Relaxed structures: amorphous SiO2/HfO2 with an oxide layer of 75% Be and 25% Na

Each slab has the added oxide between SiO2 below and HfO2 above. Learned potentials melted, quenched and relaxed it. DFT then relaxed only its middle, for up to 12 steps.

A slab (Be6Hf24Na2O103Si24), relaxed in r2SCAN:
159
Lattice="10.5 0 0 0 10.5 0 0 0 28" pbc="T T F"
O 4.413 2.258 5.363
O 3.94 5.146 5.414
O 2.058 3.404 5.552
O 4.41 7.723 5.668
O 2.868 0.084 5.824
O 1.858 6.798 5.823
O 5.436 10.142 5.755
Si 3.628 3.621 5.897
O 9.622 7.086 5.872
O 7.02 7.79 6.029
Si 4.308 0.776 6.112
O 0.536 1.276 6.061
Si 3.434 6.524 6.149
O 0.703 9.109 6.242
Si 5.616 8.594 6.319
O 10.113 3.799 6.393
Si 0.883 2.815 6.481
O 7.891 5.193 6.502
Si 0.564 7.515 6.5
Si 8.194 6.815 6.623
Si 1.424 10.497 6.561
O 8.135 2.381 7.214
Si 8.693 3.921 7.166
O 3.928 3.719 7.486
O 4.317 1.161 7.704
O 3.536 6.479 7.759
O 5.439 8.671 7.935
O 1.507 2.741 7.998
O 0.491 7.145 8.096
O 1.609 0.13 8.183
O 6.822 0.281 8.232
O 8.406 7.182 8.204
Si 4.563 2.6 8.441
Si 7.302 1.797 8.498
O 6.127 2.892 8.539
O 8.848 4.271 8.727
Si 1.221 1.483 8.985
Si 9.74 7.282 9.142
Si 6.03 9.64 9.086
O 10.1 1.446 9.159
Si 3.441 6.342 9.416
O 9.69 8.755 9.825
O 2.819 4.92 9.891
O 7.788 1.794 10.037
O 3.964 2.361 9.95
O 4.972 6.447 9.979
O 6.761 8.439 9.954
Be 2.596 3.439 10.114
O 2.672 7.666 10.105
O 5.254 0.039 10.168
Si 8.821 4.841 10.228
O 9.884 6.087 10.24
O 1.634 2.231 10.389
O 7.385 5.596 10.402
Si 9.317 1.852 10.525
Si 6.396 6.931 10.546
O 2.868 10.328 10.823
Si 4.102 0.887 10.907
O 9.385 3.469 11.066
Si 2.435 8.799 11.262
Si 9.85 9.387 11.315
O 9.616 0.532 11.471
O 0.879 9.012 11.712
O 6.437 7.235 12.131
O 4.477 1.439 12.344
O 8.72 8.751 12.282
O 3.28 8.385 12.58
O 8.686 6.215 13.042
Si 7.795 7.538 12.998
Na 0.312 3.431 13.112
Be 9.914 6.25 13.871
Na 8.458 10.3 13.892
O 0.476 7.325 14.043
O 9.469 2.039 14.084
Si 3.733 8.657 14.113
O 2.522 5.627 14.167
Hf 4.978 1.467 14.32
O 4.586 9.998 14.301
O 7.301 8.148 14.395
O 6.882 1.782 14.583
O 4.267 3.269 14.609
Be 0.838 8.673 14.585
O 10.489 5.035 14.719
O 4.604 7.422 14.721
Hf 4.24 5.217 14.78
Be 1.268 6.192 14.79
O 6.292 5.562 14.88
O 2.389 8.995 15.044
O 10.326 9.689 15.045
Si 8.352 2.238 15.136
Be 6.199 7.378 15.16
O 8.322 3.619 16.039
O 4.407 1.049 16.405
O 8.572 1.175 16.451
O 1.156 6.524 16.451
Hf 6.833 4.977 16.642
O 1.397 1.091 16.683
Hf 10.323 4.896 16.677
O 8.566 6.002 16.711
O 6.308 7.36 16.824
Hf 10.089 10.268 16.849
O 4.467 5.239 16.852
Hf 2.882 10.172 16.85
O 1.673 4.092 17.096
O 8.809 8.987 17.648
Be 3.099 4.55 17.703
O 3.528 8.365 17.716
O 1.157 9.208 17.655
O 6.465 3.249 17.781
O 9.976 3.39 18.12
Hf 4.811 6.923 18.111
Hf 4.925 1.915 18.182
Hf 8.287 2.162 18.216
Hf 1.384 2.387 18.208
Hf 1.513 7.349 18.165
Hf 8.292 7.268 18.194
O 3.394 3.202 18.433
O 10.182 6.34 18.629
O 3.176 0.633 18.669
O 6.66 0.873 18.722
O 10.062 0.929 18.688
O 3.016 5.93 18.686
O 6.642 5.943 18.722
O 1.377 1.977 20.324
O 4.879 1.975 20.322
O 8.379 1.975 20.322
O 1.378 7.228 20.332
O 4.877 7.226 20.327
O 8.383 7.225 20.33
O 1.38 4.702 20.524
O 4.879 4.701 20.523
O 8.382 4.7 20.522
O 4.881 9.949 20.519
O 8.384 9.948 20.522
O 1.38 9.95 20.521
Hf 3.131 0.565 20.807
Hf 6.633 0.563 20.806
Hf 10.132 0.565 20.809
Hf 3.13 5.816 20.815
Hf 6.631 5.814 20.813
Hf 10.13 5.816 20.816
Hf 1.379 3.228 21.91
Hf 4.88 3.226 21.908
Hf 8.38 3.226 21.908
Hf 1.38 8.481 21.915
Hf 4.881 8.479 21.911
Hf 8.383 8.478 21.913
O 3.132 1.934 22.278
O 6.63 1.934 22.276
O 10.127 1.933 22.281
O 3.129 4.374 22.338
O 6.63 4.374 22.336
O 10.13 4.373 22.338
O 3.136 7.185 22.287
O 6.628 7.186 22.282
O 10.128 7.183 22.29
O 3.13 9.627 22.334
O 6.632 9.627 22.334
O 10.133 9.625 22.338

A slab (Be6Hf24Na2O103Si24), relaxed in r2SCAN:
159
Lattice="10.5 0 0 0 10.5 0 0 0 28" pbc="T T F"
O 0.461 9.756 5.322
O 0.655 1.933 5.428
O 9.621 7.134 5.517
O 3.019 0.403 5.755
O 9.746 4.379 5.821
Si 1.363 0.512 5.931
Si 9.87 8.713 6.016
O 8.379 9.39 6.006
Si 10.28 2.947 6.412
O 5.738 10.232 6.435
Si 9.252 5.818 6.465
Si 4.124 10.233 6.812
O 7.651 5.815 6.871
O 4.944 6.432 6.949
O 3.642 8.702 6.873
O 8.962 2.128 6.95
Si 7.14 9.61 7.063
O 2.16 6.698 7.412
O 1.25 0.537 7.548
O 0.056 8.493 7.469
Si 3.674 7.267 7.584
O 0.745 3.134 7.728
Si 6.43 6.566 7.663
O 6.796 8.162 7.726
O 10.139 5.967 7.821
Si 0.728 7.141 8.064
O 7.773 0.113 8.176
O 4.055 0.388 8.306
Si 8.644 1.46 8.402
Si 0.999 1.764 8.585
O 6.143 5.999 9.185
O 3.961 7.389 9.179
O 10.069 1.329 9.252
O 7.783 2.344 9.456
O 1.122 7.662 9.5
O 2.178 1.911 9.637
Si 3.573 1.029 9.719
O 4.728 2.117 10.012
Si 4.835 6.329 10.105
O 4.223 4.823 10.316
O 9.238 4.121 10.683
Si 7.962 3.136 10.871
Si 4.91 3.46 10.909
O 3.19 10.451 10.873
Si 0.747 7.576 11.039
O 6.49 3.752 11.152
O 0.477 6.036 11.274
O 9.911 8.427 11.368
O 5.127 7.014 11.554
Na 0.368 2.075 11.75
O 2.018 8.211 11.827
Si 9.886 5.035 11.902
Si 2.316 9.79 12.132
O 8.431 2.287 12.2
O 4.168 3.045 12.269
O 0.768 10.422 12.287
O 8.476 10.334 12.423
O 8.678 5.702 12.637
Si 9.88 9.489 12.587
O 0.408 4.08 12.727
Na 5.599 9.909 13.087
Si 5.006 6.666 13.168
Si 8.092 1.156 13.348
O 3.976 5.443 13.299
O 3.196 9.967 13.426
Si 3.976 3.867 13.656
O 6.545 1.414 13.842
Be 7.914 6.002 13.886
O 6.41 6.394 13.911
O 9.927 8.783 14.022
O 4.538 7.884 14.132
O 2.536 3.479 14.201
Si 0.966 3.907 14.272
O 5.248 3.558 14.589
Be 3.641 9.086 14.618
O 8.9 0.814 14.717
O 6.887 8.928 14.698
O 0.187 2.633 14.76
Si 6.461 2.594 15.097
O 0.837 5.328 15.068
Be 6.04 7.697 15.123
O 7.963 3.127 15.213
O 8.666 6.132 15.194
Be 10.167 6.348 15.413
Be 9.357 2.281 15.487
Hf 8.61 9.265 15.497
O 3.777 9.648 15.991
O 5.922 1.989 16.52
O 5.932 7.149 16.634
O 0.141 7.251 16.59
O 3.013 4.395 16.923
O 9.951 2.042 16.984
O 6.353 4.595 16.969
O 2.987 6.93 17.007
O 8.262 7.936 16.987
O 9.773 9.979 17.047
O 2.848 1.466 17.057
Hf 4.757 0.337 17.195
Hf 8.034 5.712 17.16
Hf 0.968 0.672 17.292
O 9.867 4.859 17.257
Hf 1.329 5.627 17.278
O 6.758 10.134 17.297
Hf 4.621 5.629 17.377
Be 7.917 0.15 18.273
Hf 9.906 8.294 18.346
O 1.373 9.435 18.282
Hf 6.597 8.329 18.426
Hf 2.968 2.983 18.47
Hf 6.399 3.025 18.468
Hf 2.966 8.213 18.523
Hf 9.856 3.236 18.562
O 4.642 9.351 18.564
O 1.249 4.12 18.712
O 8.046 4.134 18.72
O 4.671 4.12 18.804
O 4.717 1.588 18.893
O 8.006 1.571 18.874
O 8.084 6.76 18.949
O 1.152 6.899 18.938
O 1.069 1.621 18.973
O 4.712 6.837 18.972
O 8.261 9.391 19.1
O 2.904 2.747 20.599
O 6.405 2.748 20.6
O 9.907 2.746 20.602
O 2.907 7.997 20.597
O 6.409 7.999 20.596
O 9.909 7.998 20.595
O 2.906 0.22 20.792
O 6.408 0.222 20.794
O 9.906 0.219 20.796
O 2.907 5.471 20.795
O 6.404 5.47 20.794
O 9.903 5.47 20.796
Hf 1.156 1.334 21.084
Hf 4.657 1.335 21.081
Hf 8.158 1.335 21.085
Hf 1.155 6.584 21.08
Hf 4.656 6.586 21.081
Hf 8.154 6.584 21.082
Hf 2.905 3.998 22.184
Hf 6.403 3.998 22.184
Hf 9.905 3.998 22.186
Hf 2.906 9.248 22.182
Hf 6.407 9.249 22.182
Hf 9.906 9.246 22.183
O 1.156 2.702 22.556
O 4.655 2.702 22.554
O 8.157 2.703 22.557
O 1.155 5.144 22.607
O 4.655 5.144 22.608
O 8.152 5.144 22.61
O 1.155 7.952 22.551
O 4.658 7.954 22.552
O 8.156 7.953 22.553
O 1.157 10.393 22.609
O 4.655 10.394 22.606
O 8.155 10.395 22.611

A slab (Be6Hf24Na2O103Si24), relaxed in r2SCAN:
159
Lattice="10.5 0 0 0 10.5 0 0 0 28" pbc="T T F"
O 3.448 8.718 5.245
O 0.634 7.739 5.4
O 6.03 9.548 5.375
O 8.596 8.468 5.734
O 4.009 0.845 5.841
O 7.993 0.663 6.007
Si 2.166 7.961 5.971
Si 4.506 9.771 5.956
O 9.42 3.087 6.125
Si 7.485 9.611 6.148
O 9.349 5.873 6.217
O 2.666 6.396 6.197
O 3.148 3.468 6.309
Si 9.773 7.464 6.289
O 10.472 0.589 6.391
Si 9.185 1.55 6.685
Si 3.411 1.947 6.904
Si 9.834 4.478 6.93
Si 2.521 4.906 6.905
O 0.948 4.583 7.079
O 1.863 9.152 7.085
Si 1.078 0.036 7.447
O 2.069 1.305 7.562
O 4.611 9.432 7.554
O 7.209 9.273 7.711
O 10.144 7.732 7.866
O 4.399 2.02 8.202
O 8.902 1.745 8.285
O 3.348 5.159 8.263
O 9.188 4.302 8.419
Si 5.838 8.989 8.509
O 0.243 10.16 8.787
O 5.655 7.423 8.897
Si 9.392 2.948 9.24
Si 10.315 8.62 9.279
O 0.467 2.787 9.571
Si 3.946 2.136 9.81
Si 3.357 5.105 9.846
O 5.801 9.847 9.835
O 1.81 5.341 10.131
O 1.007 7.793 10.117
O 3.841 3.651 10.286
Si 5.818 6.841 10.424
O 9.202 8.703 10.429
O 2.537 1.51 10.525
O 7.252 6.113 10.521
O 8.499 2.878 10.572
O 4.412 6.057 10.608
O 5.211 1.64 10.71
O 9.825 5.731 10.891
Si 0.841 6.342 10.911
Si 1.081 2.28 10.982
Si 6.067 0.31 11.063
O 7.646 0.505 11.322
O 10.328 1.343 11.611
Si 8.717 1.701 11.676
Si 8.407 5.973 11.668
O 5.896 7.871 11.676
O 1.357 3.468 12.009
Be 9.412 8.577 11.979
Na 2.037 8.768 12.117
O 1.425 6.457 12.4
O 5.233 10.233 12.357
O 7.848 4.791 12.595
O 8.729 7.264 12.662
Na 4.025 1.735 12.772
Si 5.272 8.68 12.921
O 10.399 9.188 12.998
O 8.165 2.25 13.076
O 3.861 8.056 13.352
O 5.748 3.453 13.588
Si 7.362 3.591 13.568
Hf 1.543 4.731 13.6
O 2.851 3.07 14.12
Be 9.541 6.947 14.062
O 10.159 5.55 14.151
O 6.263 8.757 14.21
O 2.037 0.216 14.509
O 3.22 5.571 14.541
Be 3.779 7.012 14.535
O 0.406 3.393 14.731
Be 9.621 4.274 14.826
Hf 0.431 9.582 14.87
O 8.093 3.885 15.003
Hf 4.505 3.716 15.217
O 9.749 7.825 15.341
Hf 1.694 1.981 15.428
O 10.259 0.728 15.697
O 4.513 7.624 15.81
Si 5.829 8.63 15.768
O 5.932 2.398 15.989
O 5.749 5.056 16.021
O 3.44 2.31 16.454
O 5.787 10.023 16.599
O 6.825 7.794 16.729
O 1.087 8.954 16.826
Hf 7.188 3.753 17.024
O 0.85 5.626 17.047
O 0.6 2.662 17.181
O 9.118 4.487 17.243
Hf 10.015 7.629 17.383
Hf 4.988 1.274 17.463
Hf 5.131 6.368 17.523
Si 0.14 4.194 17.603
Hf 9.908 0.925 17.676
O 8.982 9.56 17.66
O 3.725 4.983 17.813
O 8.322 2.009 18.069
O 3.514 0.105 18.155
O 6.722 5.257 18.273
O 3.377 7.519 18.362
Hf 7.197 9.022 18.446
O 5.961 2.792 18.499
Hf 2.191 5.868 18.631
Hf 2.217 9.261 18.561
O 8.533 7.289 18.703
O 0.7 0.244 19.011
O 6.36 0.383 19.027
O 0.815 7.502 19.009
Be 7.118 1.871 19.109
O 0.752 4.275 19.095
O 6.026 7.463 19.125
Be 7.454 6.251 19.174
O 2.044 2.207 20.708
O 7.294 2.197 20.709
O 2.046 5.695 20.703
O 7.295 5.699 20.706
O 2.046 9.198 20.707
O 7.296 9.193 20.708
O 4.769 2.196 20.902
O 10.017 2.201 20.899
O 4.771 5.696 20.899
O 10.02 5.699 20.896
O 4.77 9.195 20.899
O 10.022 9.202 20.902
Hf 5.885 0.446 21.193
Hf 0.634 0.452 21.192
Hf 5.885 3.948 21.192
Hf 0.637 3.95 21.189
Hf 0.637 7.448 21.187
Hf 5.888 7.446 21.192
Hf 3.3 2.198 22.291
Hf 8.551 2.198 22.292
Hf 3.301 5.696 22.288
Hf 8.554 5.697 22.289
Hf 3.302 9.195 22.29
Hf 8.552 9.196 22.291
O 4.448 0.445 22.715
O 7.257 0.447 22.662
O 9.698 0.449 22.717
O 2.008 0.453 22.661
O 4.45 3.946 22.716
O 9.701 3.948 22.715
O 2.009 3.954 22.665
O 7.26 3.95 22.662
O 2.01 7.447 22.659
O 4.45 7.446 22.716
O 7.26 7.448 22.666
O 9.702 7.447 22.712

A slab (Be6Hf24Na2O103Si24), relaxed in r2SCAN:
159
Lattice="10.5 0 0 0 10.5 0 0 0 28" pbc="T T F"
O 6.463 9.793 5.439
O 0.962 0.732 5.493
O 8.982 10.395 5.5
O 3.79 0.089 5.721
O 9.45 2.54 5.741
O 8.366 7.775 5.677
O 7.145 3.904 5.82
Si 7.912 9.303 6.018
Si 9.97 1.032 6.101
O 9.337 5.275 6.05
O 4.889 5.607 6.123
O 4.597 8.189 6.168
Si 5.062 9.721 6.277
Si 2.286 0.317 6.357
O 4.737 3.018 6.363
Si 8.681 3.822 6.388
Si 5.747 4.28 6.555
Si 9.066 6.73 6.732
Si 4.341 6.861 7.028
O 0.046 7.358 7.062
O 1.889 9.407 7.069
O 2.49 1.681 7.231
O 2.732 6.909 7.374
Si 3.699 2.698 7.553
Si 1.471 7.931 7.626
O 9.979 0.842 7.716
O 7.829 9.237 7.652
O 5.452 10.163 7.817
O 8.748 3.639 8.008
O 8.011 6.479 7.992
O 3.157 4.156 8.093
O 6.177 4.528 8.106
O 5.326 6.929 8.338
O 0.675 4.201 8.732
Si 6.609 5.971 8.713
Si 6.807 9.943 8.707
O 4.516 2.015 8.772
Si 9.449 0.747 9.235
O 1.567 8.092 9.2
O 7.776 0.657 9.277
Si 9.748 3.675 9.313
Si 2.177 4.475 9.374
O 9.81 2.167 9.901
O 6.383 8.978 9.915
O 10.295 10.111 10.014
O 2.353 0.481 10.07
Si 3.37 1.766 10.121
Na 6.339 2.73 10.184
O 6.927 5.685 10.21
O 2.401 5.914 10.187
O 2.527 3.17 10.309
Si 2.497 7.614 10.453
O 9.241 4.499 10.601
O 4.034 8.103 10.709
Si 1.179 10.153 10.94
O 4.353 1.604 11.346
Si 5.537 8.626 11.294
O 1.67 8.653 11.466
O 4.987 4.96 11.734
Si 6.335 5.767 11.702
O 6.111 7.301 12.048
O 0.788 0.516 12.235
Si 9.158 4.506 12.257
O 5.885 9.747 12.346
O 6.303 2.565 12.565
Be 3.754 4.712 12.613
O 7.756 5.469 12.561
Si 4.752 2.192 12.835
O 8.945 2.982 12.819
O 10.4 5.291 12.837
Be 7.643 2.066 12.996
O 8.098 0.623 13.343
O 3.792 3.379 13.313
O 2.689 5.665 13.282
Be 7.024 9.705 13.501
Be 1.118 5.819 13.574
Hf 10.051 0.994 13.66
Be 7.878 6.804 13.719
O 8.064 8.329 13.71
O 4.488 1.024 13.932
O 10.166 9.753 14.748
Be 9.021 8.657 14.83
O 0.49 2.174 14.896
O 5.27 5.889 14.993
O 7.909 6.059 15.04
O 1.037 6.436 15.005
O 6.296 9.905 14.996
Si 5.49 0.757 15.153
Hf 3.253 5.616 15.264
O 6.423 2.076 15.418
Si 6.588 5.953 15.92
O 1.671 4.487 16.444
O 3.402 7.213 16.391
O 9.126 8.127 16.365
O 4.583 0.922 16.593
O 4.073 4.178 16.567
Na 5.216 8.791 16.59
O 9.418 0.972 16.74
O 9.669 4.262 16.733
Hf 0.372 2.579 16.789
Hf 0.291 6.083 16.798
Hf 0.076 9.691 16.751
O 6.774 4.597 16.898
O 1.624 0.395 16.977
Hf 5.548 2.916 16.976
O 6.59 7.099 17.103
O 1.036 8.06 17.403
O 6.98 9.719 18.044
Hf 3.161 0.86 18.119
Hf 8.042 8.012 18.087
O 1.829 2.547 18.221
Hf 8.333 4.194 18.198
Hf 2.848 4.337 18.214
Hf 2.828 7.572 18.236
Hf 8.139 0.793 18.253
O 7.034 2.495 18.279
O 1.513 5.897 18.458
O 9.123 6.131 18.498
O 3.771 9.461 18.583
O 9.52 9.608 18.631
O 4.305 2.583 18.666
O 9.545 2.592 18.698
O 4.088 5.995 18.756
O 2.996 0.804 20.33
O 8.249 0.809 20.315
O 2.997 4.293 20.336
O 8.249 4.305 20.316
O 2.999 7.791 20.329
O 8.251 7.803 20.313
O 0.274 0.805 20.525
O 5.519 0.805 20.513
O 0.274 4.303 20.528
O 5.521 4.303 20.519
O 0.277 7.806 20.52
O 5.523 7.801 20.509
Hf 4.402 2.553 20.815
Hf 9.658 2.555 20.807
Hf 4.404 6.051 20.814
Hf 9.66 6.056 20.803
Hf 4.406 9.552 20.807
Hf 9.661 9.555 20.805
Hf 1.741 0.801 21.916
Hf 6.99 0.806 21.898
Hf 1.739 4.3 21.921
Hf 6.993 4.306 21.901
Hf 1.741 7.801 21.914
Hf 6.992 7.805 21.895
O 3.032 2.546 22.294
O 0.589 2.553 22.345
O 5.841 2.555 22.335
O 8.28 2.559 22.273
O 3.032 6.05 22.289
O 0.589 6.056 22.341
O 5.841 6.058 22.335
O 8.281 6.059 22.267
O 3.033 9.547 22.277
O 0.59 9.553 22.342
O 5.841 9.555 22.328
O 8.28 9.556 22.265

A slab (Be6Hf24Na2O103Si24), relaxed in r2SCAN:
159
Lattice="10.5 0 0 0 10.5 0 0 0 28" pbc="T T F"
O 3.967 4.629 5.249
O 3.258 1.998 5.484
O 1.226 3.705 5.54
O 4.621 7.228 5.582
Si 2.859 3.557 5.844
O 6.643 5.344 5.912
Si 5.016 5.669 5.996
O 6.356 9.007 6.246
O 9.648 1.973 6.313
O 9.304 4.615 6.292
O 3.869 9.921 6.301
O 8.404 7.239 6.35
Si 10.417 3.417 6.523
Si 4.815 8.59 6.516
O 8.76 9.915 6.473
Si 3.644 0.997 6.731
Si 8.084 5.656 6.677
Si 7.81 8.662 6.878
Si 8.967 0.831 7.261
O 5.014 1.647 7.32
O 2.965 3.715 7.455
O 4.716 5.544 7.574
O 7.546 1.38 7.819
O 2.458 1.23 7.873
O 0.539 3.223 8.041
O 4.599 8.04 8.045
O 2.336 6.853 8.229
O 8.011 5.58 8.305
Si 2.073 2.758 8.408
Si 6.07 1.26 8.467
Si 3.93 6.607 8.472
O 7.625 8.585 8.512
O 9.85 0.458 8.556
O 5.637 10.237 8.835
O 10.43 6.488 9.029
O 0.984 8.976 9.121
Si 1.237 7.411 9.239
O 5.97 2.371 9.628
Si 9.027 5.686 9.59
Si 6.629 9.222 9.646
Si 10.49 10.044 9.709
O 2.519 3.295 9.885
O 3.929 5.791 9.895
O 9.431 4.266 10.288
O 6.113 7.953 10.488
O 9.516 9.001 10.525
Si 3.295 4.513 10.705
O 1.928 7.419 10.687
O 8.099 6.341 10.78
O 0.742 0.399 10.86
O 7.124 10.209 10.874
Si 5.896 2.872 11.167
O 4.606 3.834 11.401
O 7.303 3.53 11.649
Si 7.023 7.217 11.646
O 9.361 1.882 11.671
Si 8.967 3.486 11.683
O 2.159 5.118 11.758
O 5.624 1.533 12.036
Si 9.63 8.488 12.044
Si 1.67 6.662 12.057
Si 0.004 0.876 12.236
Si 6.468 0.177 12.3
O 0.105 7.214 12.408
O 8.127 8.127 12.505
O 5.976 6.901 12.809
O 9.869 9.902 12.91
O 9.69 4.087 12.962
O 5.31 9.659 12.953
O 2.591 7.244 13.207
O 7.535 0.476 13.441
O 0.959 1.414 13.359
Be 5.28 8.083 13.486
Be 4.125 0.075 13.617
O 2.778 9.885 13.847
Be 8.449 9.893 13.975
O 4.085 1.456 14.282
Be 10.118 3.874 14.428
Si 2.733 8.36 14.388
O 4.336 8.006 14.773
Hf 2.248 1.557 14.912
Na 6.261 1.861 14.915
Na 9.303 6.87 14.9
O 1.04 3.373 15.108
O 8.258 8.999 15.13
O 9.078 4.438 15.434
O 1.486 8.183 15.37
Be 4.739 7.606 16.259
O 2.068 0.351 16.488
O 6.878 0.581 16.66
O 3.022 2.677 16.807
O 5 6.123 16.802
O 6.312 3.273 16.991
O 9.828 7.772 16.954
Hf 7.945 9.41 17.037
O 9.871 10.259 17.035
O 9.869 2.443 17.066
Hf 1.085 3.691 17.127
O 5.978 8.405 17.093
Hf 1.015 9.086 17.142
Hf 8.363 3.879 17.165
O 3.354 8.311 17.196
Hf 4.473 4.138 17.503
O 2.528 5.138 17.494
O 10.223 4.904 17.931
Be 4.639 9.113 17.921
O 7.818 5.629 18.005
O 4.608 0.136 18.299
Hf 2.842 1.185 18.399
Hf 6.417 1.441 18.395
Hf 9.626 6.689 18.521
Hf 3.066 6.759 18.53
Hf 6.229 6.762 18.485
Hf 9.866 1.105 18.563
O 8.047 0.17 18.811
O 1.154 7.625 18.809
O 1.228 10.459 18.811
O 1.246 2.601 18.884
O 4.571 2.652 18.94
O 8.102 2.716 18.946
O 7.993 7.969 18.929
O 4.688 5.38 19.075
O 4.667 8.027 19.12
O 2.873 1.518 20.639
O 6.37 1.519 20.638
O 9.869 1.517 20.635
O 2.873 6.768 20.638
O 6.366 6.768 20.64
O 9.871 6.767 20.635
O 2.874 4.045 20.83
O 6.368 4.045 20.832
O 9.873 4.043 20.83
O 2.874 9.294 20.831
O 6.369 9.296 20.829
O 9.871 9.294 20.83
Hf 1.123 2.929 21.118
Hf 4.621 2.927 21.122
Hf 8.12 2.929 21.119
Hf 1.121 8.18 21.116
Hf 4.622 8.177 21.12
Hf 8.12 8.18 21.119
Hf 2.874 0.264 22.222
Hf 6.372 0.265 22.221
Hf 9.872 0.267 22.219
Hf 2.873 5.514 22.221
Hf 6.37 5.513 22.223
Hf 9.873 5.514 22.218
O 1.118 1.56 22.592
O 4.625 1.558 22.598
O 8.123 1.559 22.594
O 1.124 4.366 22.645
O 8.121 4.364 22.645
O 1.119 6.808 22.588
O 4.621 6.807 22.596
O 8.123 6.806 22.589
O 1.124 9.618 22.643
O 4.622 9.615 22.649
O 8.12 9.616 22.645
O 4.62 4.364 22.653

A slab (Be6Hf24Na2O103Si24), relaxed in r2SCAN:
159
Lattice="10.5 0 0 0 10.5 0 0 0 28" pbc="T T F"
O 2.502 4.258 5.303
O 5.231 5.897 5.525
O 10.445 3.09 5.721
Si 3.899 4.96 5.952
O 7.493 2.953 6.147
O 7.966 6.501 6.182
Si 1.437 3.488 6.316
O 4.702 3.563 6.28
Si 9.06 3.06 6.662
Si 6.396 6.218 6.669
O 0.376 6.528 6.695
O 3.147 6.063 6.925
O 2.119 2.193 6.98
Si 6.14 3.351 7.029
Si 9.309 6.097 7.065
O 9.16 4.525 7.306
O 5.918 7.503 7.525
O 6.425 4.864 7.606
Si 1.668 5.991 7.615
O 9.197 1.808 7.695
O 1.319 4.409 7.676
O 5.834 2.175 8.099
O 3.481 0.656 8.345
O 5.696 10.062 8.263
Si 2.323 1.757 8.532
O 9.209 6.753 8.513
Si 6.169 8.598 8.684
Si 5.029 0.92 8.763
O 7.749 8.847 8.876
O 0.892 1.212 9.054
O 1.892 6.64 9.095
Si 9.854 1.72 9.177
O 2.964 2.804 9.582
Si 8.735 7.807 9.635
O 9.696 3.259 9.855
O 5.448 7.996 9.936
O 8.985 0.77 10.147
O 5.045 0.92 10.356
O 10.041 8.398 10.398
Si 2.32 6.315 10.626
O 7.189 3.744 10.747
O 7.918 7.135 10.898
O 2.847 4.852 10.983
Si 3.136 3.279 11.12
Si 8.733 3.68 11.146
Be 5.91 4.377 11.236
O 3.396 7.346 11.208
Si 5.035 7.307 11.314
O 4.812 3.137 11.539
O 5.577 5.813 11.514
O 1.021 6.545 11.562
Si 8.636 1 11.736
Si 5.51 1.561 11.728
Si 0.217 7.942 11.801
O 7.035 1.16 11.948
O 8.976 5.058 12.05
O 2.203 2.546 12.151
O 9.161 2.484 12.173
Si 8.312 6.526 12.34
O 5.382 8.379 12.454
O 1.078 9.067 12.496
O 9.279 10.345 12.591
O 4.74 0.871 12.94
O 9.64 7.365 12.932
Be 0.217 10.223 13.022
Na 3.036 8.51 13.328
Na 0.954 4.859 13.52
Be 1.903 1.983 13.553
O 7.433 6.878 13.687
O 0.92 0.707 13.934
O 6.743 2.964 14.184
Hf 5.92 8.277 14.34
O 6.943 9.969 14.371
Si 4.326 0.809 14.493
O 4.332 6.991 14.472
O 3.119 1.833 14.585
O 3.075 4.639 14.583
O 1.084 2.958 14.724
O 4.248 9.729 14.918
Hf 7.326 1.203 15.127
O 9.207 1.665 15.087
Si 0.285 1.603 15.168
O 8.324 4.917 15.249
Hf 9.164 7.01 15.246
Be 2.67 3.262 15.27
Si 6.909 4.088 15.308
Si 4.109 5.639 15.296
O 5.597 4.992 15.562
O 5.286 1.292 15.717
O 0.293 6.042 15.713
O 9.408 8.845 15.833
O 6.066 8.309 16.524
O 0.551 0.903 16.633
O 7.277 3.23 16.715
O 3.408 6.131 16.738
O 2.908 3.422 16.812
O 8.145 6.664 17.013
Hf 5.179 10.076 17.034
O 7.332 0.415 17.056
O 0.12 3.641 17.074
Hf 8.995 4.78 17.313
Hf 1.563 5.222 17.338
Hf 9.538 9.946 17.492
O 3.322 9.299 17.55
Be 2.025 10.074 17.957
O 5.185 1.147 18.331
O 10.31 6.004 18.278
O 0.779 9.181 18.321
Hf 0.462 2.192 18.434
Hf 3.724 2.584 18.443
Hf 3.854 7.431 18.382
Hf 6.963 7.64 18.357
O 9.181 1.239 18.54
Hf 7.092 2.154 18.457
O 2.182 1.064 18.55
O 5.488 6.39 18.658
O 2.013 6.727 18.735
O 5.443 3.537 18.919
O 8.568 3.752 18.929
O 8.621 8.868 18.865
O 5.46 8.997 18.88
O 1.864 3.78 18.973
Be 0.522 7.271 18.976
O 0.12 2.497 20.551
O 3.617 2.497 20.551
O 7.119 2.499 20.55
O 0.121 7.747 20.553
O 3.618 7.747 20.554
O 7.122 7.748 20.553
O 0.125 5.024 20.748
O 3.624 5.023 20.747
O 7.125 5.025 20.745
O 0.123 10.273 20.747
O 3.623 10.273 20.747
O 7.123 10.274 20.744
Hf 1.873 3.908 21.037
Hf 5.374 3.91 21.035
Hf 8.874 3.91 21.035
Hf 1.873 9.159 21.039
Hf 5.373 9.161 21.036
Hf 8.873 9.16 21.037
Hf 0.124 1.246 22.135
Hf 3.624 1.246 22.136
Hf 7.124 1.246 22.134
Hf 0.126 6.495 22.137
Hf 3.626 6.493 22.137
Hf 7.125 6.495 22.137
O 1.87 2.538 22.51
O 5.371 2.54 22.506
O 8.871 2.54 22.506
O 1.87 7.788 22.512
O 5.371 7.789 22.509
O 8.873 7.79 22.51
O 1.874 0.097 22.561
O 5.375 0.098 22.56
O 8.873 0.098 22.561
O 1.876 5.347 22.562
O 5.376 5.348 22.561
O 8.875 5.348 22.561
